Relaxed structures from a DFT study of interstitial Cu at the intrinsic stacking fault on (111) in BN (F-43m)

They can include metastable forms and reference structures, such as a clean host or a free molecule. Learned potentials proposed many of the starting structures, and made any amorphous part.

A guest at one site (B132CuN132, charge +1), relaxed in r2SCAN:
265
Lattice="7.6573 -4.4209 0 0 8.8419 0 0 0 22.9619" pbc="T T T"
N 6.37 -2.218 1.528
N 2.543 -0.006 1.527
N 5.095 -0.007 1.529
N 7.647 -0.011 1.526
N 1.266 2.203 1.527
N 3.82 2.204 1.53
N 6.371 2.202 1.527
N 2.542 4.413 1.53
N 5.093 4.414 1.528
N 7.646 4.414 1.528
N 1.266 6.623 1.527
N 3.817 6.625 1.527
B 7.645 -2.954 2.039
B 3.817 -0.743 2.038
B 6.369 -0.746 2.04
B 2.543 1.468 2.039
B 5.096 1.467 2.04
B 7.646 1.46 2.035
B 1.266 3.673 2.039
B 3.818 3.677 2.043
B 6.368 3.676 2.038
B 2.541 5.886 2.039
B 5.09 5.888 2.039
B 1.266 8.098 2.037
N 7.641 -2.954 3.604
N 3.814 -0.743 3.604
N 6.365 -0.747 3.608
N 2.541 1.468 3.605
N 5.094 1.466 3.608
N 7.643 1.452 3.594
N 1.263 3.67 3.607
N 3.814 3.675 3.614
N 6.363 3.674 3.601
N 2.538 5.883 3.606
N 5.085 5.889 3.603
N 1.262 8.095 3.6
B 5.085 -1.48 4.116
B 7.641 -1.482 4.118
B 1.264 0.734 4.107
B 3.819 0.733 4.113
B 6.367 0.723 4.118
B 2.539 2.938 4.123
B 5.09 2.938 4.123
B 7.639 2.921 4.094
B 1.262 5.138 4.109
B 3.813 5.149 4.122
B 6.356 5.153 4.107
B 2.538 7.357 4.108
N 7.636 2.906 5.634
N 5.079 -1.477 5.687
N 7.636 -1.478 5.696
N 1.261 0.737 5.674
N 3.818 0.735 5.682
N 6.362 0.72 5.694
N 2.535 2.938 5.702
N 5.087 2.937 5.7
N 1.262 5.13 5.681
N 3.811 5.149 5.698
N 6.35 5.158 5.667
N 2.536 7.354 5.677
B 7.622 4.404 6.11
B 1.258 6.585 6.148
B 6.35 -2.206 6.187
B 2.553 0.001 6.159
B 5.084 -0.006 6.208
B 7.637 -0.007 6.213
B 1.251 2.215 6.203
B 3.81 2.204 6.215
B 6.36 2.186 6.198
B 2.543 4.41 6.215
B 5.087 4.414 6.208
B 3.812 6.621 6.208
N 7.611 4.205 7.568
N 2.548 -0.022 7.73
N 6.309 -2.163 7.754
N 5.07 0.007 7.792
N 7.639 0.01 7.801
N 3.801 2.201 7.8
N 6.345 2.167 7.786
N 1.252 2.27 7.798
N 2.556 4.421 7.797
N 5.096 4.412 7.786
N 1.282 6.551 7.756
N 3.812 6.624 7.79
B 1.286 7.98 7.913
B 3.819 -0.753 8.316
B 6.336 -0.675 8.326
B 2.538 1.473 8.321
B 5.079 1.465 8.321
B 7.635 1.466 8.324
B 6.351 3.622 8.257
B 1.284 3.733 8.333
B 3.82 3.678 8.324
B 2.564 5.874 8.322
B 5.075 5.89 8.32
B 7.552 -2.559 8.37
Cu 0.625 0.352 9.104
N 7.455 -2.711 9.887
N 3.84 -0.733 9.895
N 6.357 -0.666 9.9
N 2.594 1.464 9.933
N 5.115 1.497 9.894
N 1.286 3.708 9.905
N 3.834 3.684 9.893
N 6.407 3.706 9.883
N 0.011 5.911 9.903
N 2.564 5.879 9.898
N 5.061 5.907 9.888
N 1.376 8.02 10.177
B 6.32 -3.618 10.43
B 5.104 -1.449 10.427
B 3.881 0.741 10.441
B 6.379 0.773 10.433
B 2.563 2.959 10.447
B 5.114 2.963 10.425
B 1.29 5.172 10.438
B 3.82 5.152 10.427
B 7.644 -1.373 10.467
B 0.029 7.344 10.513
B 2.624 7.314 10.477
B 1.562 0.606 10.675
N 6.393 -3.668 11.997
N 5.121 -1.465 12.003
N 3.85 0.742 12.016
N 6.39 0.751 12.009
N 0.012 2.979 12.02
N 2.565 2.957 12.013
N 5.117 2.957 12
N 1.29 5.171 12.013
N 3.842 5.157 12.004
N 2.6 -1.496 12.056
N 1.311 0.749 12.092
N 7.655 2.943 12.056
B 5.115 -2.938 12.54
B 6.389 -0.72 12.547
B 0.002 1.5 12.546
B 5.123 1.484 12.545
B 3.845 3.693 12.54
B 6.386 3.693 12.549
B 3.854 -0.739 12.562
B 2.591 1.499 12.586
B 1.289 3.702 12.551
B 0.007 5.895 12.562
B 2.575 5.889 12.562
B 1.297 8.082 12.595
N 5.114 -2.94 14.105
N 1.29 -0.74 14.132
N 3.844 -0.73 14.12
N 6.389 -0.729 14.11
N 0.008 1.482 14.108
N 2.573 1.484 14.127
N 5.118 1.482 14.11
N 1.289 3.69 14.113
N 3.841 3.69 14.107
N 6.388 3.693 14.111
N 0.01 5.894 14.119
N 2.565 5.892 14.121
B 6.388 -3.678 14.636
B 2.568 -1.475 14.65
B 5.116 -1.469 14.64
B 1.287 0.743 14.645
B 3.846 0.742 14.646
B 6.39 0.741 14.641
B 0.009 2.955 14.638
B 2.566 2.957 14.644
B 5.114 2.954 14.638
B 1.287 5.159 14.645
B 3.84 5.16 14.639
B 0.006 7.369 14.646
N 6.388 -3.681 16.187
N 2.562 -1.473 16.194
N 5.113 -1.472 16.19
N 1.283 0.741 16.19
N 3.838 0.74 16.193
N 6.387 0.739 16.191
N 0.007 2.951 16.188
N 2.561 2.952 16.191
N 5.112 2.95 16.189
N 1.283 5.16 16.193
N 3.838 5.159 16.19
N 0.005 7.37 16.192
B 3.837 -2.21 16.713
B 6.387 -2.209 16.711
B 0.005 0.002 16.711
B 2.56 0.002 16.712
B 5.112 0.001 16.713
B 1.282 2.214 16.711
B 3.836 2.213 16.712
B 6.386 2.212 16.712
B 0.006 4.423 16.712
B 2.56 4.424 16.713
B 5.111 4.423 16.711
B 1.282 6.632 16.713
N 3.832 -2.211 18.265
N 6.384 -2.211 18.264
N 0.003 0 18.263
N 2.555 0 18.264
N 5.108 0 18.265
N 1.279 2.211 18.264
N 3.832 2.211 18.265
N 6.383 2.21 18.265
N 0.003 4.421 18.264
N 2.556 4.421 18.265
N 5.108 4.421 18.264
N 1.279 6.631 18.265
B 5.107 -2.948 18.783
B 1.278 -0.737 18.783
B 3.831 -0.738 18.783
B 6.383 -0.738 18.783
B 0.002 1.473 18.783
B 2.554 1.474 18.783
B 5.107 1.473 18.784
B 1.278 3.684 18.783
B 3.831 3.684 18.783
B 6.383 3.684 18.783
B 0.001 5.894 18.783
B 2.555 5.894 18.784
N 7.656 -2.95 20.338
N 3.827 -0.739 20.339
N 6.38 -0.74 20.339
N 2.551 1.471 20.339
N 5.103 1.471 20.339
N 7.656 1.471 20.339
N 1.275 3.682 20.339
N 3.827 3.682 20.339
N 6.38 3.682 20.339
N 2.551 5.892 20.339
N 5.104 5.892 20.339
N 1.275 8.103 20.338
B 5.102 -1.477 20.855
B 7.655 -1.477 20.855
B 1.274 0.734 20.855
B 3.826 0.734 20.855
B 6.379 0.734 20.855
B 2.55 2.944 20.855
B 5.102 2.944 20.855
B 7.655 2.944 20.855
B 1.274 5.155 20.855
B 3.826 5.155 20.855
B 6.378 5.155 20.855
B 2.55 7.365 20.855
N 5.099 -1.478 22.414
N 7.651 -1.48 22.413
N 1.27 0.732 22.414
N 3.823 0.732 22.414
N 6.375 0.731 22.414
N 2.547 2.942 22.414
N 5.099 2.943 22.414
N 7.651 2.942 22.414
N 1.271 5.152 22.414
N 3.822 5.153 22.414
N 6.375 5.153 22.414
N 2.546 7.364 22.413
B 6.374 -2.216 22.928
B 2.546 -0.005 22.927
B 5.098 -0.005 22.928
B 7.651 -0.007 22.927
B 1.269 2.205 22.927
B 3.822 2.206 22.928
B 6.374 2.205 22.927
B 2.546 4.415 22.928
B 5.097 4.416 22.928
B 7.65 4.416 22.928
B 1.269 6.626 22.927
B 3.821 6.626 22.927

A guest at one site (B132CuN132, charge +1), relaxed in r2SCAN:
265
Lattice="7.6573 -4.4209 0 0 8.8419 0 0 0 22.9619" pbc="T T T"
N 6.375 -2.21 1.535
N 2.547 0.001 1.535
N 5.099 0.001 1.534
N 7.652 0.001 1.535
N 1.271 2.211 1.536
N 3.823 2.211 1.535
N 6.376 2.211 1.536
N 2.547 4.422 1.535
N 5.1 4.422 1.536
N 7.652 4.422 1.535
N 1.271 6.632 1.536
N 3.823 6.632 1.536
B 6.374 -0.735 2.049
B 7.651 -2.946 2.05
B 3.823 -0.736 2.05
B 2.547 1.475 2.051
B 5.099 1.475 2.05
B 7.652 1.475 2.051
B 1.271 3.685 2.05
B 3.824 3.685 2.051
B 6.376 3.685 2.051
B 2.547 5.895 2.051
B 5.099 5.895 2.051
B 1.271 8.106 2.051
N 7.65 -2.946 3.612
N 3.822 -0.736 3.612
N 6.372 -0.734 3.609
N 2.547 1.475 3.613
N 5.099 1.476 3.612
N 7.651 1.475 3.614
N 1.269 3.686 3.612
N 3.824 3.686 3.612
N 6.376 3.686 3.613
N 2.547 5.895 3.613
N 5.099 5.896 3.614
N 1.271 8.105 3.612
B 5.097 -1.472 4.125
B 7.645 -1.469 4.12
B 1.269 0.737 4.125
B 3.823 0.738 4.125
B 6.374 0.74 4.125
B 2.547 2.95 4.125
B 5.101 2.949 4.125
B 7.652 2.949 4.127
B 1.27 5.159 4.126
B 3.823 5.158 4.127
B 6.375 5.159 4.126
B 2.547 7.368 4.125
N 5.095 -1.472 5.691
N 7.639 -1.465 5.677
N 1.268 0.737 5.688
N 3.824 0.737 5.691
N 6.373 0.741 5.691
N 5.102 2.95 5.691
N 7.653 2.949 5.694
N 2.546 2.951 5.688
N 1.269 5.16 5.694
N 3.823 5.157 5.694
N 6.374 5.16 5.694
N 2.547 7.366 5.691
B 6.368 -2.206 6.199
B 2.548 -0.004 6.199
B 5.1 0.001 6.203
B 7.645 0.006 6.199
B 1.252 2.222 6.18
B 3.828 2.213 6.198
B 6.379 2.214 6.205
B 2.546 4.423 6.204
B 5.1 4.42 6.206
B 7.651 4.422 6.204
B 1.273 6.632 6.206
B 3.822 6.628 6.205
N 1.236 2.231 7.717
N 6.363 -2.208 7.773
N 2.552 -0.006 7.766
N 5.106 -0.003 7.777
N 7.644 0.011 7.772
N 3.832 2.211 7.766
N 6.383 2.213 7.776
N 2.545 4.423 7.779
N 5.101 4.416 7.78
N 7.65 4.423 7.779
N 1.276 6.634 7.78
N 3.825 6.625 7.776
B 2.529 1.485 8.206
B 7.627 -2.937 8.263
B 1.276 -0.737 8.281
B 3.839 -0.747 8.282
B 6.379 -0.738 8.294
B 5.117 1.467 8.282
B 1.25 3.702 8.262
B 3.827 3.681 8.28
B 6.376 3.68 8.298
B 0.004 5.905 8.293
B 2.552 5.898 8.298
B 5.096 5.883 8.293
N 2.307 1.613 9.648
N 7.583 -2.943 9.861
N 3.889 -0.809 9.852
N 1.278 -0.719 9.865
N 6.398 -0.749 9.881
N 5.196 1.454 9.852
N 1.234 3.743 9.86
N 3.812 3.67 9.864
N 6.375 3.669 9.881
N 0.034 5.915 9.873
N 2.56 5.904 9.881
N 5.102 5.851 9.873
B 1.176 0.765 10.225
B 2.476 3.017 10.222
B 5.149 -1.561 10.41
B 2.572 -1.465 10.413
B 7.645 -1.469 10.401
B 6.477 0.739 10.41
B 5.106 2.923 10.413
B 3.824 5.146 10.408
B 6.354 5.129 10.402
B 1.286 5.192 10.402
B 0.006 7.375 10.408
B 4.303 0.461 10.474
Cu 2.891 1.28 11.23
N 5.161 -1.578 12
N 2.578 -1.457 11.993
N 4.249 0.492 11.953
N 6.498 0.737 12
N 0.003 2.943 11.994
N 5.102 2.913 11.993
N 3.834 5.136 11.995
N 6.373 5.12 11.994
N 1.303 5.18 11.994
N 0.02 7.371 11.995
N 1.205 0.752 12.086
N 2.501 2.999 12.088
B 7.593 -2.948 12.546
B 3.917 -0.829 12.549
B 6.412 -0.757 12.53
B 5.227 1.439 12.549
B 1.242 3.737 12.546
B 6.39 3.665 12.529
B 5.121 5.841 12.534
B 0.052 5.904 12.534
B 2.571 5.893 12.529
B 1.281 -0.736 12.556
B 3.829 3.677 12.556
B 2.201 1.674 12.82
N 7.634 -2.948 14.125
N 3.84 -0.751 14.106
N 6.385 -0.741 14.104
N 5.121 1.468 14.106
N 1.263 3.702 14.125
N 3.832 3.68 14.122
N 6.384 3.676 14.104
N 0.012 5.899 14.11
N 2.559 5.893 14.104
N 5.105 5.878 14.11
N 1.28 8.101 14.122
N 2.523 1.489 14.192
B 5.113 -1.486 14.64
B 3.853 0.721 14.632
B 6.394 0.732 14.64
B 5.113 2.942 14.64
B 6.369 5.148 14.647
B 1.277 5.17 14.647
B 3.832 5.158 14.642
B 0 7.362 14.642
B 2.559 7.361 14.64
B 7.647 -1.47 14.652
B 1.24 0.716 14.687
B 2.551 2.986 14.687
N 2.554 -1.475 16.191
N 5.108 -1.478 16.19
N 7.655 -1.474 16.197
N 1.264 0.731 16.211
N 3.83 0.734 16.183
N 6.385 0.733 16.19
N 5.105 2.943 16.191
N 7.655 2.945 16.194
N 2.549 2.958 16.211
N 1.277 5.162 16.197
N 3.827 5.158 16.194
N 6.376 5.151 16.196
B 6.379 -2.214 16.72
B 2.553 -0.005 16.718
B 5.108 -0.004 16.714
B 1.269 2.212 16.728
B 3.831 2.21 16.718
B 6.381 2.207 16.717
B 0 4.422 16.72
B 2.551 4.43 16.729
B 5.102 4.418 16.719
B 7.647 4.414 16.729
B 1.275 6.632 16.719
B 3.83 6.63 16.717
N 6.379 -2.212 18.27
N 2.552 -0.001 18.268
N 5.104 -0.001 18.266
N 7.656 0 18.27
N 1.273 2.21 18.273
N 3.827 2.208 18.268
N 6.379 2.208 18.269
N 2.55 4.424 18.274
N 5.101 4.419 18.27
N 7.652 4.418 18.274
N 1.275 6.632 18.27
N 3.827 6.631 18.269
B 7.653 -2.949 18.795
B 3.827 -0.738 18.791
B 6.379 -0.738 18.791
B 2.551 1.473 18.792
B 5.103 1.472 18.791
B 7.655 1.474 18.792
B 1.273 3.685 18.795
B 3.826 3.684 18.793
B 6.377 3.682 18.794
B 2.551 5.896 18.794
B 5.102 5.893 18.792
B 1.274 8.104 18.793
N 7.654 -2.948 20.346
N 3.826 -0.737 20.344
N 6.378 -0.737 20.344
N 2.549 1.473 20.344
N 5.102 1.473 20.344
N 7.654 1.474 20.345
N 1.273 3.684 20.346
N 3.825 3.683 20.345
N 6.377 3.683 20.346
N 2.55 5.895 20.346
N 5.101 5.894 20.345
N 1.273 8.105 20.345
B 5.101 -1.474 20.865
B 7.653 -1.474 20.866
B 1.273 0.737 20.865
B 3.825 0.737 20.864
B 6.378 0.737 20.865
B 2.549 2.947 20.865
B 5.101 2.947 20.866
B 7.654 2.947 20.865
B 1.273 5.158 20.866
B 3.825 5.158 20.865
B 6.377 5.157 20.866
B 2.549 7.369 20.866
N 5.1 -1.473 22.42
N 7.653 -1.473 22.421
N 1.272 0.737 22.421
N 3.824 0.737 22.42
N 6.377 0.737 22.42
N 2.548 2.947 22.421
N 5.101 2.947 22.421
N 7.653 2.948 22.421
N 1.272 5.158 22.421
N 3.825 5.158 22.421
N 6.377 5.158 22.421
N 2.548 7.369 22.421
B 6.376 -2.21 22.938
B 2.548 0.001 22.939
B 5.1 0.001 22.938
B 7.653 0.001 22.938
B 1.272 2.211 22.939
B 3.824 2.211 22.939
B 6.377 2.211 22.939
B 2.548 4.421 22.939
B 5.101 4.421 22.939
B 7.653 4.421 22.939
B 1.272 6.632 22.939
B 3.824 6.632 22.939

A guest at one site (B132CuN132, charge +1), relaxed in r2SCAN:
265
Lattice="7.6573 -4.4209 0 0 8.8419 0 0 0 22.9619" pbc="T T T"
N 6.381 -2.213 1.544
N 2.552 -0.003 1.544
N 5.105 -0.003 1.544
N 1.276 2.207 1.544
N 3.828 2.208 1.544
N 6.381 2.208 1.544
N 0 4.418 1.544
N 2.552 4.418 1.544
N 5.104 4.418 1.544
N 1.276 6.629 1.544
N 3.828 6.629 1.544
N 0 8.839 1.544
B 3.828 -0.74 2.059
B 6.381 -0.74 2.059
B 0 1.471 2.059
B 2.552 1.471 2.06
B 5.104 1.471 2.059
B 1.276 3.681 2.059
B 3.828 3.681 2.059
B 6.381 3.681 2.059
B 0 5.892 2.059
B 2.552 5.892 2.059
B 5.104 5.892 2.06
B 1.276 8.102 2.059
N 7.656 -2.95 3.62
N 3.827 -0.739 3.619
N 6.38 -0.739 3.62
N 2.551 1.471 3.62
N 5.104 1.471 3.619
N 7.656 1.471 3.62
N 1.275 3.682 3.62
N 3.828 3.682 3.62
N 6.38 3.682 3.619
N 2.551 5.892 3.619
N 5.104 5.892 3.62
N 1.275 8.102 3.62
B 5.103 -1.476 4.133
B 7.656 -1.476 4.133
B 1.275 0.734 4.133
B 3.828 0.734 4.132
B 6.38 0.735 4.133
B 2.551 2.945 4.133
B 5.104 2.945 4.132
B 7.656 2.945 4.133
B 1.275 5.155 4.132
B 3.828 5.155 4.133
B 6.38 5.156 4.132
B 2.551 7.365 4.132
N 5.102 -1.475 5.696
N 7.654 -1.475 5.696
N 1.274 0.734 5.696
N 3.827 0.735 5.695
N 6.379 0.735 5.696
N 2.551 2.946 5.696
N 5.105 2.946 5.696
N 7.656 2.945 5.696
N 1.274 5.155 5.696
N 3.827 5.156 5.696
N 6.38 5.157 5.696
N 2.551 7.364 5.696
B 6.377 -2.211 6.207
B 2.551 -0.004 6.204
B 5.102 -0.002 6.207
B 7.653 -0.001 6.207
B 1.273 2.209 6.205
B 3.829 2.209 6.204
B 6.38 2.209 6.207
B 2.551 4.42 6.207
B 5.105 4.42 6.206
B 7.655 4.418 6.207
B 1.274 6.627 6.206
B 3.827 6.628 6.207
N 6.375 -2.21 7.775
N 2.551 -0.006 7.769
N 5.102 -0.001 7.775
N 7.651 0 7.775
N 1.272 2.21 7.771
N 3.83 2.21 7.769
N 6.38 2.21 7.775
N 2.551 4.421 7.774
N 5.106 4.422 7.773
N 7.654 4.418 7.774
N 1.273 6.625 7.773
N 3.826 6.628 7.775
B 7.648 -2.947 8.277
B 3.827 -0.744 8.28
B 6.374 -0.736 8.286
B 2.553 1.47 8.265
B 5.108 1.475 8.28
B 7.653 1.473 8.288
B 1.269 3.688 8.277
B 3.834 3.688 8.277
B 6.379 3.682 8.287
B 2.551 5.893 8.287
B 5.101 5.894 8.288
B 1.273 8.094 8.277
N 7.642 -2.947 9.844
N 2.554 1.47 9.828
N 1.266 3.693 9.844
N 3.836 3.692 9.84
N 1.271 8.09 9.84
N 3.829 -0.747 9.852
N 6.373 -0.735 9.86
N 5.111 1.474 9.852
N 7.652 1.475 9.863
N 6.377 3.681 9.863
N 2.55 5.895 9.863
N 5.098 5.894 9.863
B 1.247 0.712 10.308
B 3.863 0.714 10.325
B 2.556 2.98 10.308
B 5.102 -1.48 10.387
B 7.642 -1.468 10.357
B 6.382 0.737 10.387
B 5.105 2.946 10.381
B 7.651 2.944 10.384
B 1.27 5.172 10.37
B 3.825 5.16 10.384
B 6.363 5.151 10.37
B 2.551 7.364 10.381
N 7.613 -1.451 11.946
N 1.269 0.672 11.857
N 3.882 0.703 11.93
N 2.602 2.982 11.857
N 5.095 -1.48 11.979
N 6.379 0.744 11.979
N 5.109 2.944 11.977
N 7.653 2.949 11.978
N 6.346 5.145 11.961
N 1.267 5.19 11.961
N 3.823 5.156 11.978
N 2.554 7.362 11.977
B 2.645 1.417 12.063
B 7.537 -2.958 12.46
B 3.83 -0.758 12.517
B 6.352 -0.723 12.512
B 5.121 1.478 12.517
B 7.645 1.491 12.517
B 3.845 3.686 12.498
B 6.377 3.675 12.516
B 1.222 3.789 12.46
B 2.556 5.899 12.516
B 5.081 5.892 12.517
B 1.28 8.086 12.498
Cu 1.548 2.051 13.271
N 7.574 -2.954 14.129
N 1.282 -0.736 14.1
N 3.836 -0.749 14.096
N 6.361 -0.728 14.096
N 5.117 1.468 14.096
N 7.654 1.489 14.095
N 3.828 3.674 14.1
N 6.375 3.68 14.094
N 1.238 3.755 14.129
N 2.55 5.898 14.094
N 5.087 5.885 14.095
N 2.648 1.415 14.436
B 2.562 -1.478 14.63
B 5.096 -1.484 14.631
B 6.383 0.745 14.631
B 5.11 2.937 14.63
B 7.651 2.951 14.631
B 6.345 5.139 14.644
B 1.271 5.193 14.644
B 3.819 5.156 14.631
B 7.598 -1.442 14.666
B 3.886 0.701 14.689
B 1.321 0.66 14.761
B 2.639 2.942 14.761
N 2.556 -1.475 16.192
N 5.109 -1.483 16.192
N 7.651 -1.473 16.201
N 3.872 0.709 16.249
N 6.388 0.733 16.192
N 5.106 2.94 16.192
N 7.655 2.946 16.191
N 6.37 5.147 16.199
N 1.277 5.168 16.199
N 3.826 5.156 16.191
N 1.256 0.713 16.26
N 2.56 2.972 16.26
B 6.374 -2.22 16.725
B 5.123 -0.014 16.746
B 1.272 2.21 16.747
B 6.383 2.205 16.719
B 0.002 4.427 16.725
B 2.554 4.437 16.747
B 5.099 4.415 16.723
B 7.641 4.407 16.747
B 1.276 6.635 16.723
B 3.832 6.628 16.719
B 2.57 -0.015 16.753
B 3.848 2.198 16.753
N 6.382 -2.217 18.277
N 2.558 -0.009 18.292
N 5.119 -0.011 18.292
N 1.274 2.209 18.287
N 3.836 2.205 18.292
N 6.382 2.205 18.275
N 0.003 4.419 18.277
N 2.553 4.429 18.29
N 5.102 4.415 18.277
N 7.648 4.412 18.29
N 1.277 6.632 18.277
N 3.831 6.628 18.275
B 7.654 -2.953 18.807
B 3.836 -0.744 18.809
B 6.387 -0.743 18.807
B 2.556 1.469 18.809
B 5.112 1.466 18.809
B 1.277 3.685 18.807
B 3.83 3.683 18.808
B 6.377 3.677 18.806
B 0.002 5.893 18.8
B 2.554 5.897 18.806
B 5.105 5.89 18.8
B 1.275 8.1 18.808
N 3.832 -0.742 20.358
N 6.386 -0.743 20.358
N 0 1.469 20.357
N 2.553 1.47 20.358
N 5.108 1.469 20.358
N 1.277 3.682 20.357
N 3.829 3.681 20.358
N 6.379 3.679 20.357
N 0.001 5.892 20.354
N 2.553 5.895 20.357
N 5.105 5.89 20.354
N 1.276 8.101 20.358
B 5.107 -1.478 20.877
B 1.276 0.733 20.877
B 3.831 0.732 20.878
B 6.384 0.732 20.877
B 0.002 2.943 20.879
B 2.553 2.945 20.877
B 5.105 2.943 20.879
B 1.277 5.156 20.876
B 3.829 5.155 20.877
B 6.38 5.153 20.876
B 0 7.364 20.877
B 2.554 7.365 20.879
N 5.106 -1.478 22.431
N 1.276 0.734 22.431
N 3.829 0.733 22.431
N 6.382 0.733 22.431
N 0.001 2.944 22.432
N 2.553 2.944 22.431
N 5.105 2.944 22.432
N 1.277 5.155 22.431
N 3.829 5.155 22.431
N 6.381 5.154 22.431
N 0 7.365 22.431
N 2.553 7.365 22.432
B 6.382 -2.214 22.949
B 2.553 -0.003 22.949
B 5.106 -0.004 22.949
B 1.277 2.207 22.949
B 3.829 2.207 22.949
B 6.381 2.207 22.949
B 0.001 4.418 22.949
B 2.553 4.418 22.949
B 5.105 4.418 22.949
B 1.276 6.628 22.949
B 3.829 6.628 22.949
B 0 8.839 22.949
